Relaxed structures: amorphous SiO2/HfO2 with an oxide layer of 75% Cs and 25% Ac

Each slab has the added oxide between SiO2 below and HfO2 above. Learned potentials melted, quenched and relaxed it. DFT then relaxed only its middle, for up to 12 steps.

A slab (Ac2Cs6Hf24O102Si24), relaxed in r2SCAN:
158
Lattice="10.5 0 0 0 10.5 0 0 0 30" pbc="T T F"
O 8.869 8.301 5.293
O 10.175 5.834 5.415
O 6.502 7.397 5.541
O 6.655 10.052 5.544
O 0.759 0.532 5.551
O 0.396 3.266 5.596
O 6.299 2.237 5.68
O 8.28 4 5.695
O 0.887 8.255 5.855
Si 7.415 8.677 5.938
Si 10.03 7.358 5.981
Si 9.808 4.388 6.089
O 5.803 4.938 6.093
Si 6.811 3.659 6.287
Si 0.844 1.93 6.401
Si 6.358 0.833 6.525
Si 0.954 9.727 6.537
Si 6.037 6.415 6.736
O 2.39 1.992 6.964
O 4.859 0.7 7.241
O 2.43 9.941 7.205
O 7.738 0.859 7.423
O 4.779 7.23 7.378
O 9.678 7.114 7.545
O 10.222 1.77 7.601
O 7.6 8.695 7.58
O 10.159 9.803 7.559
Si 3.263 0.778 7.675
O 9.866 4.404 7.704
O 6.827 3.411 7.883
O 7.197 6.24 7.894
Si 9.21 0.554 8.07
Si 8.287 7.394 8.313
O 2.878 5.903 8.445
O 4.265 3.652 8.702
Si 3.914 7.117 8.721
O 1.557 3.736 9.062
Si 5.835 3.376 9.228
Si 10.491 4.194 9.175
Si 2.972 4.479 9.234
O 3.119 8.411 9.244
O 3.179 0.856 9.253
O 9.098 0.573 9.678
O 8.691 7.508 9.865
O 10.474 5.58 10.002
O 4.875 6.743 9.966
O 5.733 2.017 10.141
O 9.67 3.13 10.083
O 6.365 4.485 10.318
O 0.781 8.085 10.3
O 0.975 1.36 10.602
Si 10.096 7.023 10.6
Si 2.498 0.904 10.71
Si 9.892 1.623 10.656
Si 2.306 8.455 10.659
O 3.204 4.874 10.815
Si 4.049 6.194 11.262
O 2.504 9.898 11.32
O 3.39 1.949 11.534
Cs 6.934 9.194 11.616
Si 5.05 1.87 11.688
O 2.988 7.355 11.687
Si 6.218 4.585 11.959
O 9.364 1.439 12.152
O 9.914 6.916 12.181
O 5.178 5.84 12.332
O 5.435 3.268 12.452
O 5.43 0.646 12.564
O 7.551 4.842 12.779
O 10.048 9.45 12.784
Si 9.871 0.479 13.434
Cs 0.763 4.044 13.455
Si 9.789 7.989 13.467
O 8.229 7.83 13.906
O 0.736 1.009 14.087
Hf 7.702 5.99 14.468
O 8.742 0.41 14.554
O 0.281 7.508 14.611
Cs 3.475 7.295 14.964
Cs 3.629 0.791 15.207
Cs 6.937 2.487 15.204
O 6.108 6.06 15.338
O 9.154 5.285 15.604
O 1.717 5.444 16.084
Ac 10.381 0.185 16.444
Hf 0.05 6.396 16.456
O 1.982 9.34 16.639
O 9.735 8.131 17.21
O 4.763 2.81 17.264
Cs 6.132 8.489 17.336
O 0.196 2.534 17.623
Ac 2.503 3.872 17.875
O 0.137 5.281 18.302
O 7.711 2.337 18.351
O 4.009 10.432 18.392
O 7.657 4.885 18.483
Hf 2.466 9.147 18.541
O 8.184 10.145 18.47
Hf 5.958 3.565 18.63
O 4.502 5.028 18.556
Hf 9.327 3.517 18.734
O 0.627 10.338 18.72
O 3.579 7.557 18.808
Hf 9.64 8.847 19.132
O 0.996 7.861 19.41
O 2.482 2.132 19.816
O 6.103 7.245 19.902
Hf 7.659 0.852 19.981
O 5.772 2.12 19.982
Hf 4.242 0.813 20.12
Hf 4.343 6.254 20.062
Hf 0.825 1.109 20.234
O 9.546 2.106 20.158
Hf 7.553 6 20.182
Hf 0.526 6.1 20.153
O 9.142 7.247 20.154
O 2.358 5.229 20.396
O 5.954 4.731 20.637
O 9.453 4.716 20.577
O 2.452 10.107 20.602
O 5.986 10.203 20.593
O 9.408 10.124 20.704
O 0.673 0.764 22.255
O 4.177 0.759 22.254
O 7.682 0.763 22.259
O 0.677 6.015 22.267
O 4.179 6.01 22.264
O 7.685 6.012 22.263
O 4.182 8.733 22.449
O 0.68 3.488 22.463
O 4.177 3.483 22.453
O 7.682 3.486 22.458
O 0.681 8.735 22.455
O 7.685 8.735 22.452
Hf 5.929 4.601 22.744
Hf 2.432 9.85 22.735
Hf 5.933 9.85 22.738
Hf 9.432 9.854 22.741
Hf 2.43 4.601 22.75
Hf 9.431 4.604 22.751
Hf 0.679 2.012 23.845
Hf 4.178 2.012 23.84
Hf 7.679 2.015 23.845
Hf 0.682 7.268 23.85
Hf 4.183 7.266 23.845
Hf 7.684 7.266 23.845
O 2.427 0.719 24.206
O 5.929 0.719 24.211
O 9.429 0.722 24.215
O 2.432 5.973 24.221
O 5.934 5.97 24.215
O 9.431 5.974 24.225
O 2.431 3.161 24.277
O 5.926 3.161 24.268
O 9.429 3.163 24.277
O 2.435 8.415 24.268
O 5.933 8.413 24.266
O 9.433 8.418 24.273

A slab (Ac2Cs6Hf24O102Si24), relaxed in r2SCAN:
158
Lattice="10.5 0 0 0 10.5 0 0 0 30" pbc="T T F"
O 4.819 0.511 5.144
O 2.461 5.691 5.308
O 5.513 8.206 5.296
O 7.657 6.452 5.45
O 1.726 8.403 5.411
O 7.354 10.024 5.412
O 10.147 10.12 5.385
O 2.208 0.648 5.472
O 3.628 3.132 5.499
O 5.112 5.533 5.485
O 10.402 6.494 5.678
Si 5.764 9.775 5.74
Si 3.611 1.467 5.821
Si 3.704 4.766 5.911
Si 6.106 6.777 5.888
Si 1.471 6.856 5.946
Si 1.202 9.896 5.891
Si 8.765 9.824 6.229
Si 8.962 6.721 6.42
O 8.879 8.307 6.825
O 5.441 9.821 7.347
O 8.666 0.412 7.419
O 3.866 1.414 7.421
O 3.632 4.993 7.532
O 6.324 6.992 7.494
O 1.096 9.805 7.495
O 8.414 3.063 7.566
O 1.766 6.825 7.555
O 8.94 5.704 7.7
Si 5.03 0.634 8.238
Si 7.987 1.631 8.216
O 6.371 1.542 8.288
Si 3.048 6.274 8.376
Si 8.961 4.293 8.496
O 4.09 7.516 8.575
O 0.393 1.323 8.734
O 0.04 3.918 8.857
Si 5.737 7.495 8.908
Si 0.62 10.255 8.945
O 6.87 8.744 9.5
O 9.774 9.484 9.54
O 4.43 0.182 9.651
O 8.338 1.68 9.722
Si 0.655 2.611 9.673
O 2.628 5.829 9.85
O 8.242 4.441 9.956
O 5.912 6.324 10.01
O 2.126 2.817 10.137
O 1.796 9.965 10.097
Si 8.288 9.11 10.316
Si 3.348 10.149 10.705
O 10.351 2.136 11.113
Si 8.826 1.58 11.205
O 3.817 8.665 11.177
O 4.724 4.055 11.257
Si 5.503 5.421 11.289
O 8.675 7.939 11.295
O 8.408 10.492 11.476
Si 8.215 4.38 11.574
Ac 2.363 4.432 11.801
O 3.423 0.554 12.03
O 8.079 2.766 12.067
O 6.909 5.153 12.113
Ac 0.316 8.676 12.131
O 9.494 5.062 12.285
O 4.644 6.394 12.304
O 2.063 7.066 12.412
Si 3.564 7.593 12.37
O 1.13 0.137 13.223
Si 2.55 0.874 13.406
O 2.653 2.436 13.694
Cs 6.958 8.345 13.672
Cs 5.669 2.834 13.823
O 3.955 8.272 13.793
Si 9.853 5.479 13.865
O 9.925 7.149 13.995
O 0.757 4.817 14.143
O 3.315 0.079 14.709
O 8.603 5.088 14.842
Si 3.32 8.982 15.106
Cs 10.327 2.146 15.176
O 1.849 8.415 15.426
O 9.447 9.725 15.459
Hf 10.395 8.166 15.688
Cs 2.647 5.042 16.186
O 6.975 7.254 16.306
O 4.314 8.639 16.34
Hf 8.012 5.504 16.742
O 6.275 4.516 16.941
Cs 4.35 1.192 17.23
O 9.74 7.117 17.246
O 9.488 4.316 17.471
Hf 5.584 7.659 17.585
Cs 8.801 0.004 18.258
O 4.388 6.255 18.544
O 1.644 2.787 18.644
O 6.016 9.307 18.553
O 7.044 6.189 18.713
O 1.071 9.137 18.695
O 1.576 5.906 18.839
O 6.222 2.665 18.909
Hf 5.676 4.591 18.916
Hf 0.01 3.973 19.132
Hf 0.109 7.388 19.132
O 9.224 2.589 19.762
O 3.759 0.399 19.994
O 3.904 4.224 20.047
O 9.63 5.621 19.951
O 8.985 8.118 19.986
Hf 2.96 6.183 20.191
O 3.747 8.22 20.214
Hf 2.15 9.608 20.31
Hf 7.425 2.5 20.448
Hf 2.56 2.563 20.372
Hf 5.358 9.567 20.386
Hf 7.931 6.559 20.491
O 6.769 4.445 20.773
O 6.517 0.726 20.904
O 1.354 0.898 20.893
O 1.339 4.118 20.888
O 1.341 7.679 20.865
O 6.365 7.844 20.959
O 2.567 2.569 22.532
O 7.82 2.57 22.55
O 2.563 6.068 22.531
O 7.815 6.073 22.549
O 2.568 9.582 22.533
O 7.824 9.579 22.55
O 0.037 2.57 22.736
O 5.294 2.572 22.742
O 0.035 6.069 22.733
O 5.289 6.074 22.736
O 0.04 9.571 22.738
O 5.295 9.575 22.741
Hf 1.155 0.822 23.018
Hf 6.409 0.823 23.035
Hf 1.151 4.32 23.016
Hf 6.405 4.322 23.032
Hf 1.15 7.82 23.014
Hf 6.404 7.823 23.033
Hf 3.814 2.571 24.123
Hf 9.072 2.567 24.133
Hf 3.813 6.071 24.12
Hf 9.069 6.068 24.132
Hf 3.817 9.575 24.121
Hf 9.074 9.57 24.133
O 2.524 0.826 24.494
O 7.778 0.822 24.511
O 2.52 4.323 24.489
O 7.774 4.321 24.506
O 2.521 7.824 24.483
O 7.774 7.822 24.506
O 10.217 7.816 24.548
O 4.964 0.822 24.555
O 10.221 0.819 24.553
O 4.96 4.324 24.55
O 10.217 4.319 24.55
O 4.959 7.822 24.551

A slab (Ac2Cs6Hf24O102Si24), relaxed in r2SCAN:
158
Lattice="10.5 0 0 0 10.5 0 0 0 31" pbc="T T F"
O 9.19 0.723 5.508
O 6.332 1.3 5.487
O 3.861 0.31 5.651
O 1.359 10.039 5.734
O 3.289 8.157 5.914
O 3.444 5.372 6.067
Si 7.74 1.018 6.262
Si 4.929 1.329 6.341
Si 2.856 9.693 6.297
Si 10.483 0.13 6.379
O 4.402 2.863 6.421
Si 3.821 6.833 6.693
O 5.456 6.79 6.711
Si 3.469 4.04 7.017
O 7.414 4.981 6.98
O 7.447 10.14 7.044
O 1.947 3.514 7.066
O 8.003 7.577 7.077
O 0.426 1.409 7.249
O 7.867 2.301 7.248
O 9.841 3.925 7.215
O 9.927 9.384 7.253
Si 6.879 6.454 7.405
Si 0.567 2.962 7.641
Si 8.284 3.799 7.676
Si 8.409 9.022 7.682
O 5.157 0.792 7.875
O 3.045 9.826 7.927
O 3.082 6.84 8.172
O 3.98 4.497 8.522
O 5.314 8.679 8.695
Si 4.472 10.071 8.7
O 6.716 6.516 9.024
O 0.556 2.949 9.259
O 8.104 3.951 9.268
O 8.279 9.181 9.274
Si 3.355 5.79 9.375
Si 5.737 7.531 9.817
O 4.45 0.012 10.24
O 1.971 5.411 10.155
O 4.474 6.592 10.3
O 2.673 1.845 10.375
Si 1.123 2.21 10.596
Si 8.437 4.016 10.814
Si 7.902 9.316 10.814
O 0.37 0.826 11.04
O 9.707 5.043 11.047
O 6.665 8.223 11.017
Si 3.871 1.159 11.229
O 7.378 0.287 11.268
O 8.83 2.533 11.315
Si 0.868 5.008 11.333
O 4.936 2.356 11.547
O 7.011 4.293 11.593
O 9.319 9.13 11.645
O 1.092 3.419 11.705
Si 8.055 1.434 12.222
Si 10.283 10.364 12.232
Si 5.947 3.292 12.438
O 3.32 0.352 12.51
O 1.127 5.99 12.556
O 2.742 8.154 12.867
O 9.208 0.737 13.111
O 6.956 2.18 13.123
O 0.941 9.923 13.213
Si 2.586 9.686 13.434
O 5.22 4.195 13.483
Cs 7.747 6.605 13.54
Si 2.095 6.83 13.645
O 3.31 5.837 13.986
Cs 1.213 3.182 14.809
Si 4.537 5.037 14.796
O 1.164 7.206 14.877
O 2.968 9.861 14.946
O 5.641 6.069 15.314
O 3.865 4.011 15.797
O 0.45 0.998 16.394
Ac 0.909 9.212 16.474
Cs 5.091 8.576 16.671
Cs 3.627 1.519 17.312
Cs 8.202 6.22 17.41
Cs 2.406 5.947 17.55
O 2.632 9.018 18.017
O 9.494 9.202 17.994
Ac 9.577 1.394 18.146
O 9.56 3.785 18.167
O 0.734 10.414 19.733
O 4.443 10.364 19.831
O 7.7 10.386 19.822
O 0.85 2.562 19.933
O 7.716 2.587 19.942
O 4.249 5.075 19.921
O 7.685 5.091 19.927
O 0.793 7.839 19.912
O 7.712 7.84 19.931
O 4.41 7.854 19.922
O 4.269 2.619 19.986
O 0.924 5.085 19.957
Hf 2.568 9.134 20.01
Hf 9.536 9.075 20.048
Hf 9.555 3.976 20.16
Hf 6.019 3.923 20.409
Hf 6.066 9.184 20.394
Hf 2.551 3.909 20.485
Hf 0.779 1.185 21.432
Hf 4.293 1.193 21.443
O 2.547 0.11 21.52
O 9.525 0.095 21.544
Hf 7.806 1.239 21.46
Hf 0.804 6.541 21.464
Hf 4.279 6.534 21.463
Hf 7.797 6.508 21.47
O 9.546 5.42 21.619
O 6.055 0.104 21.812
O 6.01 5.366 21.784
O 2.571 7.882 21.831
O 6.032 2.633 21.939
O 9.538 2.63 21.858
O 2.57 5.35 21.851
O 9.529 7.89 21.872
O 2.54 2.592 21.97
O 6.042 7.885 21.957
O 0.794 1.479 23.591
O 4.291 1.48 23.593
O 7.793 1.479 23.592
O 0.795 6.73 23.595
O 4.292 6.729 23.596
O 7.79 6.731 23.596
O 0.791 4.001 23.784
O 4.292 4.002 23.788
O 7.793 4.002 23.786
O 0.792 9.251 23.786
O 4.295 9.254 23.785
O 7.791 9.251 23.789
Hf 2.541 2.884 24.076
Hf 6.042 2.884 24.076
Hf 9.542 2.883 24.076
Hf 2.543 8.134 24.079
Hf 6.041 8.133 24.082
Hf 9.542 8.133 24.08
Hf 0.793 0.218 25.172
Hf 4.294 0.218 25.174
Hf 7.793 0.217 25.175
Hf 0.793 5.467 25.174
Hf 4.291 5.468 25.177
Hf 7.792 5.467 25.175
O 2.541 1.508 25.549
O 6.043 1.502 25.544
O 9.542 1.503 25.545
O 9.542 6.754 25.549
O 2.539 4.316 25.603
O 6.043 4.312 25.605
O 9.543 4.314 25.604
O 2.542 6.758 25.552
O 6.039 6.753 25.551
O 2.543 9.568 25.602
O 6.041 9.562 25.61
O 9.543 9.564 25.607

A slab (Ac2Cs6Hf24O102Si24), relaxed in r2SCAN:
158
Lattice="10.5 0 0 0 10.5 0 0 0 30" pbc="T T F"
O 3.067 4.83 5.078
O 4.667 7.1 5.146
O 5.625 4.54 5.198
O 2.52 8.545 5.273
O 5.421 1.825 5.459
O 1.335 2.779 5.488
O 0.708 10.421 5.531
Si 4.436 5.567 5.592
O 0.04 7.7 5.608
O 4.965 9.688 5.591
O 9.241 5.176 5.719
Si 4.02 8.399 5.883
O 3.071 0.876 5.979
O 7.597 3.036 5.957
Si 1.106 8.886 5.991
Si 1.522 1.25 6.093
Si 5.995 3.208 6.063
Si 2.011 4.146 6.12
Si 4.64 0.647 6.224
Si 10.241 6.297 6.386
O 1.077 5.396 6.574
Si 8.636 4.002 6.688
O 4.352 5.691 7.213
O 9.753 3.099 7.429
O 2.792 3.655 7.473
O 3.855 8.33 7.512
O 1.115 1.322 7.638
O 5.402 3.393 7.587
O 1.316 8.785 7.617
O 5.012 0.699 7.809
O 7.817 4.798 7.844
O 9.558 6.74 7.805
Si 4.153 4.334 8.072
Si 10.461 2.067 8.447
Si 2.661 8.774 8.535
Si 8.626 5.834 8.774
O 2.906 10.316 8.857
O 9.47 0.926 9.113
Si 4.239 0.606 9.198
O 4.171 4.546 9.634
O 7.353 6.541 9.551
O 0.605 2.814 9.732
O 9.583 5.186 9.882
O 2.575 8.076 9.966
O 3.647 1.83 10.131
Cs 7.03 2.825 10.355
O 0.558 9.605 10.375
Si 9.822 0.125 10.516
O 5.021 10.497 10.549
O 8.557 9.789 11.029
Si 4.037 5.148 11.144
Si 6.902 6.492 11.129
Si 1.816 8.95 11.138
O 2.61 5.836 11.334
O 5.335 6.104 11.291
O 9.407 7.224 11.322
Si 3.824 0.787 11.445
Si 0.369 2.738 11.357
O 10.207 1.25 11.627
Si 9.523 5.472 11.551
O 2.701 10.176 11.74
O 9.709 3.737 11.833
O 7.84 5.374 11.893
O 7.011 7.926 11.877
Si 8.585 8.436 12.011
O 1.803 2.808 12.102
O 4.196 3.977 12.237
O 1.537 8.002 12.382
O 0.299 5.701 12.611
Si 1.765 6.382 12.65
O 4.066 1.558 12.82
Si 3.149 2.986 13.041
O 8.96 8.852 13.488
Cs 7.728 1.147 13.904
O 2.611 6.206 13.956
Cs 4.979 8.079 14.098
O 2.857 3.241 14.54
Ac 10.132 8.565 15.699
Cs 3.289 0.578 16.178
Ac 3.054 5.252 16.226
O 8.678 10.388 16.208
Cs 7.269 4.675 16.414
O 5.064 6.492 16.548
O 1.619 7.478 16.596
O 5.577 9.149 16.679
O 6.06 1.371 16.904
O 8.865 7.282 17.028
O 4.279 3.462 17.085
Hf 7.099 10.263 17.363
Hf 5.132 7.775 18.055
Cs 10.066 1.818 18.194
Hf 5.183 2.454 18.416
O 3.47 9.031 18.429
Hf 1.757 7.726 18.547
O 3.347 6.321 18.597
O 0.362 9.254 18.601
O 7.016 8.588 18.848
O 7.353 5.87 19.013
Hf 8.813 7.123 18.996
O 7.528 0.616 19.09
O 6.728 3.302 19.144
O 0.266 6.248 19.074
O 3.871 1.18 19.428
O 4.117 3.796 19.892
O 9.247 3.586 20.038
O 1.411 3.114 20.064
O 4.736 7.788 20.248
Hf 7.477 4.498 20.497
Hf 3.94 5.818 20.462
O 9.088 8.451 20.51
Hf 3.753 9.584 20.455
Hf 0.245 4.738 20.563
O 1.974 8.412 20.572
Hf 7.469 9.835 20.557
Hf 0.277 9.586 20.65
Hf 3.028 2.424 20.771
O 2.08 0.447 21.119
O 9.206 0.361 21.135
O 9.053 5.806 21.142
O 5.565 10.46 21.105
O 5.739 5.454 21.206
O 2.106 5.579 21.174
O 0.339 4.277 22.762
O 3.836 4.276 22.763
O 7.336 4.277 22.761
O 0.338 9.528 22.76
O 3.836 9.526 22.761
O 7.338 9.527 22.758
O 0.339 1.554 22.954
O 3.838 1.554 22.955
O 7.337 1.553 22.954
O 0.339 6.804 22.955
O 3.838 6.802 22.958
O 7.339 6.803 22.954
Hf 2.087 0.441 23.245
Hf 5.587 0.44 23.244
Hf 9.088 0.441 23.243
Hf 2.087 5.69 23.247
Hf 5.588 5.689 23.246
Hf 9.088 5.69 23.245
Hf 0.339 3.026 24.344
Hf 3.838 3.025 24.346
Hf 7.338 3.025 24.345
Hf 0.338 8.277 24.345
Hf 3.839 8.276 24.345
Hf 7.339 8.276 24.342
O 2.085 4.321 24.721
O 5.587 4.322 24.72
O 9.088 4.319 24.718
O 2.086 9.571 24.718
O 5.589 9.571 24.717
O 9.086 9.57 24.715
O 2.089 1.878 24.769
O 5.588 1.88 24.769
O 9.087 1.878 24.768
O 2.088 7.129 24.77
O 5.589 7.131 24.768
O 9.088 7.129 24.77

A slab (Ac2Cs6Hf24O102Si24), relaxed in r2SCAN:
158
Lattice="10.5 0 0 0 10.5 0 0 0 30" pbc="T T F"
O 4.816 9.271 5.065
O 5.303 1.534 5.191
O 2.946 6.941 5.288
O 7.318 10.379 5.276
O 1.127 8.597 5.379
O 5.71 4.229 5.492
Si 5.718 0.02 5.639
O 1.994 0.681 5.708
O 5.503 6.865 5.773
Si 4.252 7.87 5.781
O 0.053 6.23 5.855
O 3.381 3.003 6.039
O 7.854 5.862 5.991
Si 1.434 7.113 5.974
O 9.991 10.393 5.982
O 0.699 2.908 6.148
Si 5.011 2.874 6.073
Si 1.025 9.971 6.207
Si 8.499 0.38 6.288
O 8.59 2.023 6.266
Si 6.28 5.552 6.279
Si 2.096 2.129 6.464
Si 9.253 5.872 6.823
Si 9.8 2.844 6.996
O 3.852 8.416 7.248
O 5.594 0.103 7.262
O 9.397 4.352 7.362
O 5.571 2.79 7.618
O 1.685 7.072 7.593
O 1.512 9.627 7.738
O 8.112 10.235 7.731
O 6.005 5.307 7.88
O 2.183 1.842 8.069
O 9.069 6.907 8.087
Si 2.499 8.381 8.129
O 10.091 1.973 8.332
Si 6.66 10.375 8.444
Si 5.738 3.947 8.757
Si 0.952 1.637 9.115
O 6.226 9.044 9.282
O 7.048 1.02 9.568
O 4.35 4.171 9.671
Si 9.327 6.9 9.687
O 2.472 8.607 9.738
O 0.82 0.208 9.846
O 6.817 3.775 9.912
O 0 7.982 10.039
O 1.293 2.79 10.168
O 9.624 5.375 10.211
O 8.014 7.441 10.438
Si 1.05 9.178 10.4
O 8.954 2.582 10.55
Si 6.922 8.615 10.713
Cs 4.182 0.633 11.068
Si 8.037 1.095 11.06
Si 9.335 4.034 11.144
Si 4.1 4.628 11.247
O 7.588 9.938 11.359
Si 6.78 3.531 11.541
O 3.968 6.205 11.452
Si 1.424 3.058 11.742
O 5.89 7.976 11.748
O 2.83 3.83 11.912
O 6.92 1.964 11.966
O 0.877 9.495 11.983
O 9.379 0.802 12.1
O 0.144 3.976 12.141
O 5.37 4.052 12.104
O 8.037 4.417 12.091
O 3.437 8.726 12.313
Si 4.447 7.489 12.434
O 1.404 1.633 12.518
Si 0.283 0.379 12.761
Cs 9.653 6.893 13.256
O 4.609 7.146 13.975
O 0.365 0.001 14.29
Ac 2.393 8.711 14.57
Cs 6.49 9.47 14.591
O 1.707 6.473 15.222
O 3.84 10.029 15.734
Cs 2.004 2.095 15.864
O 9.322 6.688 15.991
Cs 8.663 2.188 16.461
Hf 0.657 6.456 16.78
Cs 4.23 5.091 16.953
O 0.502 4.37 17.124
O 7.351 4.664 17.173
O 1.058 8.477 17.178
O 6.99 8.47 17.27
Hf 7.965 6.681 17.401
Ac 4.047 9.915 18.094
O 1.794 0.549 18.575
O 6.232 0.59 18.564
O 1.767 6.124 18.612
O 9.142 7.949 18.608
O 6.288 6.264 18.75
O 9.284 0.05 18.852
O 9.162 5.438 18.906
Hf 0.593 9.343 18.927
Hf 7.453 9.39 19.044
Hf 0.772 4.343 19.08
O 2.461 3.296 19.2
Hf 7.183 4.385 19.157
O 5.49 3.406 19.514
O 2.555 8.657 19.529
O 5.493 8.776 19.649
O 7.944 2.615 19.733
O 0.18 2.717 20.14
Hf 2.092 1.643 20.232
Hf 5.92 1.639 20.24
Hf 9.29 1.317 20.443
Hf 9.258 6.838 20.422
Hf 2.173 6.969 20.418
O 4.014 0.893 20.539
Hf 5.834 7.061 20.493
O 0.354 8.074 20.522
O 7.677 8.106 20.656
O 4.007 6.134 20.815
O 0.567 0.274 20.897
O 7.486 0.319 20.91
O 0.555 5.533 20.882
O 7.459 5.519 20.933
O 2.267 1.558 22.541
O 5.762 1.555 22.543
O 9.267 1.554 22.548
O 2.269 6.808 22.549
O 5.764 6.804 22.552
O 9.264 6.804 22.552
O 2.261 4.281 22.744
O 5.763 4.28 22.743
O 9.267 4.277 22.743
O 2.263 9.533 22.747
O 5.765 9.527 22.742
O 9.264 9.528 22.739
Hf 0.513 0.144 23.028
Hf 4.016 0.142 23.03
Hf 7.514 0.143 23.029
Hf 0.514 5.393 23.036
Hf 4.013 5.395 23.037
Hf 7.516 5.394 23.034
Hf 2.264 2.805 24.129
Hf 5.762 2.807 24.127
Hf 9.265 2.808 24.13
Hf 2.264 8.058 24.133
Hf 5.765 8.056 24.134
Hf 9.265 8.06 24.131
O 0.522 1.512 24.502
O 4.016 1.512 24.501
O 7.507 1.515 24.499
O 0.52 6.765 24.506
O 4.014 6.761 24.511
O 7.516 6.764 24.507
O 0.512 3.952 24.562
O 4.01 3.952 24.557
O 7.516 3.954 24.554
O 0.51 9.205 24.556
O 4.016 9.202 24.555
O 7.515 9.206 24.555

A slab (Ac2Cs6Hf24O102Si24), relaxed in r2SCAN:
158
Lattice="10.5 0 0 0 10.5 0 0 0 30" pbc="T T F"
O 3.835 1.949 5.123
O 5.42 7.312 5.122
O 4.566 9.791 5.205
O 7.179 9.641 5.283
O 4.214 4.76 5.37
O 2.009 0.063 5.556
O 0.617 8.298 5.613
O 9.753 10.49 5.615
O 0.619 5.64 5.749
O 2.869 7.014 5.661
Si 5.799 8.831 5.688
Si 3.579 0.453 5.766
Si 4.319 6.324 5.865
O 7.817 1.751 5.972
Si 3.627 3.347 5.969
Si 8.202 0.136 6.095
O 2.006 3.444 6.146
Si 0.658 9.84 6.111
Si 1.352 7.005 6.209
O 9.778 3.491 6.257
Si 0.667 4.243 6.579
Si 8.435 2.931 6.957
O 3.978 0.544 7.344
O 5.976 8.555 7.281
O 4.425 3.103 7.364
O 7.401 4.099 7.48
O 4.625 6.351 7.468
O 0.725 9.852 7.72
O 8.092 10.269 7.69
O 1.272 7.04 7.843
Si 4.677 1.736 8.203
O 0.771 4.534 8.178
O 8.822 2.155 8.324
Si 5.634 7.336 8.294
O 6.238 1.427 8.527
Si 7.788 0.97 8.738
O 6.863 6.361 8.743
Si 7.186 4.804 8.919
Si 1.19 5.88 8.99
Si 1.146 9.813 9.268
O 2.671 9.277 9.382
O 3.946 1.797 9.639
O 4.982 7.911 9.611
O 2.597 5.852 9.765
O 1.041 0.765 10.022
O 0.02 6.047 10.105
O 0.134 8.861 10.129
O 7.88 0.505 10.251
O 7.329 4.132 10.267
Si 3.859 8.784 10.366
O 4.674 10.063 10.936
Si 4.252 1.143 11.091
Si 3.059 6.123 11.338
O 3.219 7.798 11.48
Si 1.331 0.985 11.618
Si 0.142 5.931 11.725
Si 10.272 8.955 11.715
Si 8.152 0.571 11.845
O 4.263 5.311 11.848
O 5.249 2.055 11.915
O 2.894 1.028 11.953
O 8.986 1.925 12.09
O 8.867 9.621 12.094
O 0.868 2.426 12.17
O 9.811 4.635 12.242
O 1.678 5.787 12.201
O 10.19 7.424 12.307
O 0.828 10.071 12.353
Si 9.959 3.046 12.779
O 6.958 0.5 12.905
Cs 6.714 5.884 12.86
Si 6.033 1.806 13.364
O 6.89 3.088 13.712
Cs 3.14 3.729 14.08
Cs 3.713 9.165 14.333
O 9.987 3.082 14.357
O 5.024 1.311 14.505
O 4.9 6.93 15.513
Ac 7.979 3.435 15.881
Cs 10.333 0.373 15.998
Cs 0.472 6.186 16.143
O 5.547 4.084 16.288
O 2.555 1.153 16.917
O 7.537 1.375 16.925
Ac 4.934 1.799 16.937
Hf 4.749 5.785 16.989
O 8.407 5.346 17.122
Cs 7.415 8.387 17.144
O 2.923 4.89 17.206
O 3.88 7.304 18.481
O 5.978 0.058 18.646
O 6.094 6.107 18.554
O 0.997 3.022 18.739
O 8.818 3.081 18.706
O 1.008 9.915 18.734
Hf 2.113 1.218 18.792
O 6.315 3.121 18.825
O 8.828 10.142 18.883
Hf 7.643 1.3 18.972
Hf 7.827 5.036 18.993
O 1.326 6.482 18.969
Hf 2.304 4.567 19.062
O 3.573 2.615 19.254
O 8.819 6.865 19.32
Hf 2.412 8.367 19.38
O 3.413 10.259 19.424
O 3.869 4.968 20.233
Hf 10.109 3.026 20.326
Hf 5.05 6.683 20.266
Hf 10.171 10.193 20.314
Hf 5.147 3.27 20.382
Hf 10.335 6.413 20.4
Hf 5.153 9.966 20.36
O 9.101 4.748 20.613
O 1.016 1.257 20.729
O 8.955 1.379 20.668
O 6.063 1.336 20.84
O 1.092 4.684 20.824
O 6.338 4.926 20.841
O 0.755 8.335 20.803
O 6.275 8.317 20.75
O 3.671 8.181 20.856
O 5.082 3.073 22.493
O 10.337 3.057 22.494
O 5.085 6.563 22.493
O 10.34 6.56 22.495
O 5.084 10.061 22.485
O 10.333 10.066 22.488
O 2.361 3.067 22.692
O 7.61 3.067 22.687
O 2.364 6.564 22.688
O 7.615 6.561 22.682
O 2.361 10.066 22.681
O 7.607 10.062 22.692
Hf 1.245 1.315 22.974
Hf 6.498 1.315 22.974
Hf 1.248 4.815 22.98
Hf 6.494 4.815 22.977
Hf 1.248 8.315 22.972
Hf 6.497 8.31 22.974
Hf 3.832 3.066 24.078
Hf 9.082 3.062 24.076
Hf 3.833 6.565 24.078
Hf 9.081 6.561 24.075
Hf 3.831 10.064 24.069
Hf 9.084 10.062 24.073
O 5.124 1.316 24.441
O 10.375 1.31 24.448
O 10.374 4.81 24.45
O 5.125 8.315 24.445
O 10.375 8.317 24.442
O 2.684 1.313 24.5
O 7.935 1.315 24.501
O 2.684 4.818 24.509
O 5.125 4.818 24.452
O 7.934 4.815 24.504
O 2.684 8.319 24.499
O 7.935 8.308 24.501
